Relaxed structures: Fd-3m PrMg2(100) on Fd-3m PrPt2(100)

4 cells of PrMg2(100) on 5 of PrPt2(100), with [011] along [01-3]; the film is strained by +0.0% and +0.0% in the plane and +0.1% along its normal. The learned potential PET-MAD placed the film on the substrate, for up to three pairs of terminations. DFT then relaxed up to 6 Å on each side of the interface, with the rest of the substrate held and the rest of the film rigid, and the same atoms of each slab alone.

The interface (48 Mg, 54 Pr and 60 Pt atoms), relaxed in r2SCAN+rVV10:
162
Lattice="5.4933 10.9866 0 -10.9866 5.4933 0 0 0 38.4" pbc="T T F"
Pr -2.754 2.756 7.43
Pr -8.248 8.249 7.43
Pr -2.754 8.249 7.43
Pr 2.739 8.249 7.43
Pr -2.754 13.743 7.43
Pt -9.668 5.498 8.383
Pt -6.813 5.49 8.388
Pt -4.175 5.498 8.383
Pt -1.32 5.49 8.388
Pt 1.319 5.498 8.383
Pt -6.813 10.983 8.388
Pt -4.175 10.991 8.383
Pt -1.32 10.983 8.388
Pt 1.319 10.991 8.383
Pt 4.173 10.983 8.388
Pr -5.498 2.75 9.343
Pr -0.005 2.75 9.343
Pr -5.498 8.243 9.343
Pr -0.005 8.243 9.343
Pr -5.498 13.737 9.343
Pt -2.747 1.387 10.27
Pt -2.753 4.106 10.268
Pt -8.24 6.881 10.27
Pt -2.747 6.881 10.27
Pt 2.747 6.881 10.27
Pt -8.246 9.599 10.268
Pt -2.753 9.599 10.268
Pt 2.74 9.599 10.268
Pt -2.747 12.374 10.27
Pt -2.753 15.092 10.268
Pr 0.001 0.005 11.292
Pr -5.493 5.498 11.292
Pr 0.001 5.498 11.292
Pr -5.493 10.991 11.292
Pr 0.001 10.991 11.292
Pt -4.116 2.747 12.259
Pt -1.368 2.748 12.251
Pt -9.609 8.24 12.259
Pt -6.861 8.241 12.251
Pt -4.116 8.24 12.259
Pt -1.368 8.241 12.251
Pt 1.377 8.24 12.259
Pt -6.861 13.735 12.251
Pt -4.116 13.733 12.259
Pt -1.368 13.735 12.251
Pr -2.742 5.42 13.229
Pr -8.239 5.492 13.237
Pr 2.731 5.472 13.213
Pr -2.729 11.013 13.214
Pr 2.743 11.06 13.229
Pt 0.014 4.09 14.144
Pt -5.503 9.616 14.125
Pt -5.486 12.359 14.126
Pt -0.015 12.394 14.147
Pt -0.048 1.357 14.219
Pt -5.444 4.14 14.217
Pt 0.014 6.843 14.169
Pt -5.456 6.873 14.217
Pt -0.015 9.641 14.168
Pt -5.532 15.103 14.216
Pr -2.763 8.175 15.105
Pr 2.763 8.309 15.109
Pr -8.257 8.179 15.2
Pr -2.727 13.797 15.207
Pr -2.74 2.745 15.328
Pt -6.929 10.997 15.984
Pt -4.059 10.975 15.983
Pt -1.327 5.343 16.063
Pt 1.361 5.357 16.097
Pt -9.61 5.473 16.138
Pt -6.868 5.514 16.141
Pt -1.362 11.126 16.099
Pt 1.327 11.137 16.063
Pt -4.061 5.592 16.253
Pt 4.061 10.89 16.253
Pr -0.003 8.243 16.928
Pr -5.489 8.619 17.091
Pr -5.498 13.348 17.089
Pr 0.105 2.306 17.269
Pr -5.581 3.182 17.258
Pt 2.678 6.965 17.897
Pt -2.681 9.519 17.898
Pt -2.144 6.826 18.146
Pt -8.004 9.605 18.103
Pt -2.99 12.367 18.106
Pt 2.13 9.659 18.157
Pt -2.487 4.121 18.25
Pt -7.724 6.828 18.341
Pt 2.482 12.36 18.252
Pt -3.275 15.144 18.343
Pr 0.472 5.184 18.925
Pr -0.483 11.302 18.933
Pr -4.607 6.302 19.166
Pr 4.603 10.17 19.159
Mg -4.095 10.34 19.91
Mg -6.896 11.625 19.906
Mg 1.547 8.022 20.146
Mg -1.551 8.451 20.143
Mg -1.392 2.313 20.195
Mg -4.103 3.174 20.196
Mg -7.033 4.658 20.186
Mg -9.443 6.3 20.194
Pr -7.081 8.425 20.811
Pr -3.917 13.541 20.815
Pr -1.733 5.403 21.299
Pr 1.734 11.069 21.296
Mg 1.979 5.613 22.232
Mg -1.984 10.854 22.233
Mg 0.668 2.855 22.29
Mg -3.616 8.209 22.28
Mg 3.611 8.258 22.281
Mg -0.672 13.611 22.29
Mg -4.944 5.397 22.392
Mg 4.942 11.068 22.391
Pr -0.003 8.233 23.323
Pr -5.495 10.979 23.313
Pr -8.24 5.485 23.422
Pr -2.749 2.739 23.518
Mg -0.002 4.8 24.482
Mg -2.749 6.173 24.482
Mg -5.496 7.547 24.482
Mg -8.242 8.92 24.482
Mg 2.744 10.293 24.482
Mg -0.002 11.667 24.482
Mg -2.749 13.04 24.482
Mg -5.496 14.413 24.482
Pr -0.002 1.367 25.57
Pr -5.496 4.113 25.57
Pr 2.744 6.86 25.57
Pr -2.749 9.607 25.57
Mg -2.06 4.113 26.654
Mg -7.554 6.859 26.654
Mg -0.69 6.858 26.66
Mg -6.184 9.605 26.66
Mg 0.686 9.606 26.654
Mg -4.807 12.353 26.654
Mg 2.056 12.352 26.66
Mg -3.437 15.098 26.66
Pr 1.374 4.119 27.859
Pr -4.12 6.866 27.859
Pr 4.12 9.612 27.859
Pr -1.373 12.359 27.859
Mg -1.39 2.061 28.831
Mg -4.101 3.421 28.833
Mg -6.883 4.807 28.831
Mg -9.594 6.168 28.833
Mg 1.357 7.554 28.831
Mg -1.354 8.915 28.833
Mg -4.136 10.301 28.831
Mg -6.848 11.661 28.833
Pr -1.368 5.49 29.865
Pr -6.861 8.236 29.865
Pr 1.379 10.983 29.865
Pr -4.115 13.73 29.865
Mg 0.685 2.752 30.904
Mg -4.808 5.498 30.904
Mg 2.058 5.479 30.899
Mg -3.436 8.226 30.899
Mg 3.432 8.245 30.904
Mg -2.061 10.992 30.904
Mg 4.804 10.973 30.899
Mg -0.689 13.719 30.899

The strained slab of Fd-3m PrMg2(100) alone (48 Mg and 24 Pr atoms), relaxed in r2SCAN+rVV10:
72
Lattice="5.4933 10.9866 0 -10.9866 5.4933 0 0 0 25.6" pbc="T T F"
Pr 1.372 4.113 7.028
Pr -4.114 6.853 7.027
Pr 4.128 9.602 7.028
Pr -1.377 12.352 7.029
Mg -1.409 2.068 7.778
Mg -4.08 3.4 7.777
Mg -6.896 4.814 7.769
Mg -9.576 6.155 7.771
Mg 1.338 7.562 7.777
Mg -1.332 8.896 7.777
Mg -4.152 10.303 7.769
Mg -6.83 11.646 7.77
Pr -1.371 5.482 8.929
Pr -6.863 8.231 8.935
Pr 1.376 10.976 8.927
Pr -4.117 13.724 8.936
Mg 0.693 2.742 9.978
Mg -4.803 5.489 9.977
Mg 2.06 5.476 9.978
Mg -3.436 8.223 9.978
Mg 3.44 8.235 9.977
Mg -2.057 10.983 9.978
Mg 4.807 10.969 9.978
Mg -0.69 13.717 9.978
Pr -8.238 5.481 11.031
Pr -5.491 10.974 11.03
Pr -2.745 2.735 11.068
Pr 0.003 8.23 11.067
Mg 0.002 4.796 12.163
Mg -2.745 6.169 12.163
Mg -5.492 7.543 12.163
Mg -8.238 8.916 12.163
Mg 2.748 10.289 12.163
Mg 0.002 11.663 12.163
Mg -2.745 13.036 12.163
Mg -5.492 14.409 12.163
Pr 0.002 1.363 13.25
Pr -5.492 4.109 13.25
Pr 2.748 6.856 13.25
Pr -2.745 9.603 13.25
Mg -2.056 4.109 14.335
Mg -7.55 6.856 14.335
Mg -0.687 6.854 14.341
Mg -6.18 9.601 14.341
Mg 0.69 9.602 14.335
Mg -4.803 12.349 14.335
Mg 2.06 12.348 14.341
Mg -3.433 15.094 14.341
Pr 1.377 4.115 15.539
Pr -4.116 6.862 15.539
Pr 4.124 9.608 15.539
Pr -1.369 12.355 15.539
Mg -1.386 2.057 16.511
Mg -4.097 3.417 16.513
Mg -6.879 4.803 16.511
Mg -9.59 6.164 16.513
Mg 1.361 7.55 16.511
Mg -1.35 8.911 16.513
Mg -4.133 10.297 16.511
Mg -6.844 11.657 16.513
Pr -1.364 5.486 17.545
Pr -6.857 8.232 17.545
Pr 1.383 10.979 17.545
Pr -4.111 13.726 17.545
Mg 0.689 2.748 18.584
Mg -4.804 5.494 18.584
Mg 2.062 5.475 18.579
Mg -3.432 8.222 18.579
Mg 3.436 8.241 18.584
Mg -2.057 10.988 18.584
Mg 4.808 10.969 18.579
Mg -0.685 13.715 18.579

The interface (48 Mg, 54 Pr and 60 Pt atoms), relaxed in r2SCAN+rVV10:
162
Lattice="5.4933 10.9866 0 -10.9866 5.4933 0 0 0 38.4" pbc="T T F"
Pt -6.534 5.481 7.202
Pt -1.041 5.481 7.202
Pt -6.534 10.975 7.202
Pt -1.041 10.975 7.202
Pt 4.452 10.975 7.202
Pr -5.332 2.754 7.509
Pr 0.162 2.754 7.509
Pr -5.331 8.248 7.509
Pr 0.162 8.248 7.509
Pr -5.331 13.741 7.509
Pt -2.835 4.137 8.735
Pt -8.312 6.843 8.744
Pt -2.819 6.843 8.744
Pt 2.675 6.843 8.744
Pt -8.328 9.63 8.735
Pt -2.835 9.63 8.735
Pt 2.659 9.63 8.735
Pt -2.819 12.336 8.744
Pt 2.675 12.336 8.744
Pt -2.835 15.123 8.735
Pr -10.904 5.499 9.701
Pr -5.411 5.499 9.701
Pr 0.082 5.499 9.701
Pr -5.411 10.992 9.701
Pr 0.082 10.992 9.701
Pt -1.383 2.751 10.643
Pt -6.876 8.244 10.643
Pt -1.383 8.244 10.643
Pt 4.111 8.244 10.643
Pt -1.383 13.738 10.643
Pt -4.144 2.744 10.672
Pt 1.349 2.744 10.672
Pt -4.144 8.238 10.672
Pt 1.349 8.238 10.672
Pt -4.144 13.731 10.672
Pr -8.196 5.491 11.634
Pr -2.703 5.491 11.634
Pr -8.196 10.984 11.634
Pr -2.703 10.984 11.634
Pr 2.79 10.984 11.634
Pt 0 1.373 12.632
Pt -5.493 4.12 12.632
Pt 0 4.12 12.632
Pt -5.493 6.867 12.632
Pt 0 6.867 12.632
Pt -5.493 9.613 12.632
Pt 0 9.613 12.632
Pt -5.493 12.36 12.632
Pt 0 12.36 12.632
Pt -5.493 15.107 12.632
Pr -2.758 2.739 13.561
Pr -8.261 8.238 13.601
Pr 2.726 8.217 13.595
Pr -2.727 8.253 13.603
Pr -2.739 13.759 13.603
Pt -4.108 5.511 14.527
Pt -1.362 5.527 14.515
Pt -1.405 11.023 14.543
Pt 1.326 10.968 14.549
Pt 4.093 10.97 14.525
Pt -9.629 5.49 14.586
Pt -6.87 5.47 14.576
Pt 1.34 5.481 14.584
Pt -6.902 10.945 14.56
Pt -4.164 10.985 14.59
Pr -5.476 2.763 15.514
Pr -0.047 2.756 15.504
Pr -5.482 8.237 15.483
Pr -5.495 13.697 15.484
Pr 0.008 8.307 15.566
Pt -2.638 4.124 16.427
Pt 2.702 12.364 16.437
Pt -8.198 6.882 16.478
Pt -2.666 6.879 16.486
Pt 2.671 6.908 16.49
Pt -8.29 9.598 16.547
Pt -2.787 9.608 16.506
Pt 2.657 9.629 16.477
Pt -2.828 12.406 16.482
Pt -2.866 15.149 16.619
Pr -5.176 5.488 17.36
Pr -5.746 10.899 17.523
Pr 5.314 10.923 17.471
Pr -0.324 11.189 17.515
Pr 0.151 5.532 17.595
Pt 1.01 2.597 18.286
Pt -6.65 13.649 18.319
Pt -1.064 8.207 18.418
Pt -6.534 8.326 18.442
Pt -1.02 14.089 18.463
Mg -3.79 8.133 18.597
Pr -2.252 2.813 18.877
Pr -3.774 13.31 19.087
Pr -7.918 5.98 19.247
Pr 1.689 9.044 19.152
Mg -8.762 9.459 20.131
Mg -2.093 9.816 20.262
Mg -7.444 12.122 20.388
Mg -5.081 4.069 20.508
Mg 0.271 1.411 20.582
Mg 4.79 9.615 20.566
Mg -0.616 12.444 20.575
Pr -0.418 6.953 21.208
Pr -5.534 9.29 21.231
Pr 2.51 12.237 21.821
Pr -2.803 14.988 21.891
Mg -0.16 3.511 22.535
Mg -2.912 4.759 22.493
Mg -5.635 6.12 22.606
Mg -8.397 7.489 22.576
Mg 2.594 8.759 22.587
Mg -0.141 10.188 22.602
Mg -2.883 11.585 22.571
Mg -5.593 12.916 22.61
Pr 2.623 5.402 23.564
Pr 5.338 10.928 23.642
Pr -2.892 8.19 23.727
Pr -0.111 13.674 23.752
Mg -2.205 2.666 24.784
Mg -7.698 5.413 24.784
Mg -0.831 5.413 24.784
Mg -6.325 8.16 24.784
Mg 0.542 8.16 24.784
Mg -4.951 10.906 24.784
Mg 1.915 10.906 24.784
Mg -3.578 13.653 24.784
Pr 1.229 2.666 25.872
Pr -4.265 5.413 25.872
Pr 3.975 8.16 25.872
Pr -1.518 10.906 25.872
Mg 1.228 6.098 26.956
Mg -1.516 7.473 26.962
Mg -4.266 8.845 26.956
Mg -7.009 10.219 26.962
Mg 3.974 11.591 26.956
Mg 1.231 12.966 26.962
Mg -1.519 14.338 26.956
Mg -4.262 15.712 26.962
Pr -1.523 4.043 28.161
Pr -7.017 6.789 28.161
Pr 1.223 9.536 28.161
Pr -4.27 12.283 28.161
Mg 0.528 1.276 29.135
Mg -4.965 4.022 29.135
Mg 1.922 4.054 29.133
Mg -3.571 6.801 29.133
Mg 3.275 6.769 29.135
Mg -2.218 9.516 29.135
Mg 4.669 9.547 29.133
Mg -0.824 12.294 29.133
Pr -0.153 6.784 30.167
Pr -5.646 9.531 30.167
Pr 2.594 12.277 30.167
Pr -2.899 15.024 30.167
Mg -0.153 3.362 31.206
Mg -2.887 4.72 31.201
Mg -5.646 6.108 31.206
Mg -8.38 7.467 31.201
Mg 2.594 8.855 31.206
Mg -0.14 10.214 31.201
Mg -2.899 11.602 31.206
Mg -5.633 12.96 31.201

The interface (48 Mg, 54 Pr and 60 Pt atoms), relaxed in r2SCAN+rVV10:
162
Lattice="5.4933 10.9866 0 -10.9866 5.4933 0 0 0 38.4" pbc="T T F"
Pt -6.534 5.481 7.047
Pt -1.041 5.481 7.047
Pt -6.534 10.975 7.047
Pt -1.041 10.975 7.047
Pt 4.452 10.975 7.047
Pr -5.332 2.754 7.354
Pr 0.162 2.754 7.354
Pr -5.331 8.248 7.354
Pr 0.162 8.248 7.354
Pr -5.331 13.741 7.354
Pt -2.835 4.137 8.58
Pt -8.312 6.843 8.589
Pt -2.819 6.843 8.589
Pt 2.675 6.843 8.589
Pt -8.328 9.63 8.58
Pt -2.835 9.63 8.58
Pt 2.659 9.63 8.58
Pt -2.819 12.336 8.589
Pt 2.675 12.336 8.589
Pt -2.835 15.123 8.58
Pr -10.904 5.499 9.546
Pr -5.411 5.499 9.546
Pr 0.082 5.499 9.546
Pr -5.411 10.992 9.546
Pr 0.082 10.992 9.546
Pt -4.144 2.744 10.516
Pt 1.349 2.744 10.516
Pt -1.383 2.751 10.488
Pt -6.876 8.244 10.488
Pt -4.144 8.238 10.516
Pt -1.383 8.244 10.488
Pt 1.349 8.238 10.516
Pt 4.111 8.244 10.488
Pt -4.144 13.731 10.516
Pt -1.383 13.738 10.488
Pr -8.196 5.491 11.478
Pr -2.703 5.491 11.478
Pr -8.196 10.984 11.478
Pr -2.703 10.984 11.478
Pr 2.79 10.984 11.478
Pt 0 1.373 12.477
Pt -5.493 4.12 12.477
Pt 0 4.12 12.477
Pt -5.493 6.867 12.477
Pt 0 6.867 12.477
Pt -5.493 9.613 12.477
Pt 0 9.613 12.477
Pt -5.493 12.36 12.477
Pt 0 12.36 12.477
Pt -5.493 15.107 12.477
Pr -8.262 8.241 13.443
Pr 2.708 8.214 13.446
Pr -2.761 8.262 13.415
Pr -2.701 13.747 13.422
Pr -2.789 2.749 13.454
Pt -6.927 5.503 14.34
Pt -4.154 5.497 14.337
Pt -1.391 5.513 14.34
Pt 1.305 5.496 14.418
Pt -6.918 10.945 14.374
Pt -1.484 10.965 14.365
Pt 1.349 10.972 14.409
Pt 4.096 10.986 14.352
Pt -9.671 5.497 14.462
Pt -4.188 10.957 14.508
Pr -5.397 13.686 15.304
Pr 0.019 2.795 15.387
Pr -5.556 8.289 15.372
Pr -0.061 8.484 15.484
Pr -0.068 13.385 15.521
Pt -2.786 4.146 16.23
Pt 2.684 6.851 16.23
Pt -2.783 6.955 16.174
Pt -2.709 1.438 16.294
Pt 2.779 9.574 16.283
Pt -8.344 6.902 16.424
Pt -8.356 9.609 16.378
Pt -2.802 12.347 16.436
Pt -2.776 15.11 16.368
Pt -2.871 9.636 16.55
Pr -5.593 5.376 16.96
Pr -0.338 5.601 17.383
Pr 5.26 11.047 17.411
Pr -5.657 10.852 17.474
Pt -6.548 13.596 17.934
Pr 1.083 10.995 18.138
Pt -1.251 2.919 18.311
Mg -3.815 3.231 18.414
Mg 1.735 7.913 18.364
Pt -0.903 8.467 18.399
Pt -1.065 13.826 18.37
Pt -6.601 8.074 18.485
Mg -3.939 13.835 18.475
Mg -8.055 5.574 18.669
Pr -3.77 7.429 18.787
Pr 1.503 3.024 19.064
Pr -2.15 11.09 19.155
Mg -1.887 1.31 20.424
Pr 3.853 8.995 20.388
Mg -7.412 11.002 20.474
Mg -4.86 9.615 20.733
Mg 0.578 13.163 20.711
Mg -7.383 3.723 20.756
Mg -9.953 5.328 20.844
Mg 0.834 6.626 20.757
Mg -1.603 8.067 20.929
Pr -1.791 4.504 21.154
Pr -7.138 7.318 21.459
Pr 0.92 9.952 21.844
Pr -4.561 12.784 21.814
Mg 1.625 4.502 22.744
Mg 0.213 1.916 22.754
Mg -5.207 4.551 22.775
Mg -3.879 7.284 22.751
Mg -2.585 10.053 22.871
Mg -1.188 12.739 22.95
Mg 2.953 7.25 22.991
Mg 4.442 10.232 23.142
Pr -3.161 1.916 23.809
Pr -8.658 4.617 23.94
Pr -0.482 7.216 23.984
Pr -6.016 10.009 23.955
Mg -0.445 3.867 25.046
Mg -3.192 5.24 25.046
Mg -5.938 6.614 25.046
Mg -8.685 7.987 25.046
Mg 2.302 9.36 25.046
Mg -0.445 10.734 25.046
Mg -3.191 12.107 25.046
Mg -5.938 13.48 25.046
Pr -0.447 0.426 26.102
Pr -5.94 3.172 26.102
Pr 2.3 5.919 26.102
Pr -3.194 8.666 26.102
Mg -2.505 3.178 27.215
Mg -7.998 5.925 27.215
Mg -1.128 5.93 27.221
Mg -6.622 8.677 27.221
Mg 0.242 8.671 27.215
Mg -5.251 11.418 27.215
Mg 1.618 11.424 27.221
Mg -3.875 14.17 27.221
Pr 0.913 3.148 28.354
Pr -4.58 5.895 28.354
Pr 3.66 8.642 28.354
Pr -1.833 11.388 28.354
Mg -1.803 1.125 29.427
Mg -4.559 2.5 29.43
Mg -7.297 3.872 29.427
Mg -10.052 5.247 29.43
Mg 0.943 6.619 29.427
Mg -1.812 7.993 29.43
Mg -4.55 9.365 29.427
Mg -7.305 10.74 29.43
Pr -1.797 4.573 30.345
Pr -7.291 7.32 30.345
Pr 0.949 10.066 30.345
Pr -4.544 12.813 30.345
Mg 0.393 2.083 31.36
Mg -5.1 4.829 31.36
Mg 3.14 7.576 31.36
Mg -2.353 10.323 31.36

The strained slab of Fd-3m PrMg2(100) alone (48 Mg and 24 Pr atoms), relaxed in r2SCAN+rVV10:
72
Lattice="5.4933 10.9866 0 -10.9866 5.4933 0 0 0 25.92" pbc="T T F"
Mg -7.902 5.91 6.608
Mg -3.858 14.011 6.623
Mg -2.149 3.679 6.674
Mg 0.543 9.078 6.667
Pr 1.099 3.058 7.74
Pr -4.602 5.906 7.74
Pr 3.832 8.61 7.72
Pr -1.803 11.426 7.72
Mg 0.998 6.55 8.515
Mg -1.746 7.921 8.515
Mg -1.759 1.102 8.567
Mg -4.45 2.445 8.565
Mg -7.205 3.797 8.649
Mg -4.514 9.332 8.572
Mg -7.199 10.677 8.568
Mg -10.011 5.202 8.651
Pr -1.736 4.506 9.683
Pr -7.22 7.268 9.692
Pr 1.005 9.994 9.697
Pr -4.488 12.741 9.701
Mg 0.321 1.765 10.809
Mg -5.165 4.506 10.808
Mg 1.694 4.503 10.782
Mg -3.798 7.248 10.783
Mg 3.067 7.254 10.779
Mg -2.422 9.998 10.78
Mg 4.423 9.998 10.796
Mg -1.041 12.729 10.796
Pr -3.122 1.735 11.897
Pr -8.612 4.487 11.883
Pr -0.369 7.241 11.864
Pr -5.864 9.985 11.871
Mg -0.362 3.82 12.976
Mg -3.109 5.193 12.976
Mg -5.856 6.567 12.976
Mg -8.602 7.94 12.976
Mg 2.384 9.313 12.976
Mg -0.362 10.687 12.976
Mg -3.109 12.06 12.976
Mg -5.856 13.433 12.976
Pr -0.365 0.379 14.032
Pr -5.858 3.125 14.032
Pr 2.382 5.872 14.032
Pr -3.111 8.619 14.032
Mg -2.422 3.131 15.144
Mg -7.916 5.878 15.144
Mg 0.324 8.624 15.144
Mg -5.169 11.371 15.144
Mg -1.046 5.883 15.15
Mg -6.539 8.63 15.15
Mg 1.701 11.377 15.15
Mg -3.793 14.123 15.15
Pr 0.996 3.101 16.284
Pr -4.497 5.848 16.284
Pr 3.743 8.595 16.284
Pr -1.751 11.341 16.284
Mg -1.721 1.078 17.357
Mg -4.476 2.453 17.36
Mg -7.214 3.825 17.357
Mg -9.97 5.2 17.36
Mg 1.026 6.572 17.357
Mg -1.73 7.946 17.36
Mg -4.468 9.318 17.357
Mg -7.223 10.693 17.36
Pr -1.715 4.526 18.275
Pr -7.208 7.273 18.275
Pr 1.032 10.019 18.275
Pr -4.461 12.766 18.275
Mg 0.476 2.035 19.29
Mg -5.018 4.782 19.29
Mg 3.222 7.529 19.29
Mg -2.271 10.275 19.29
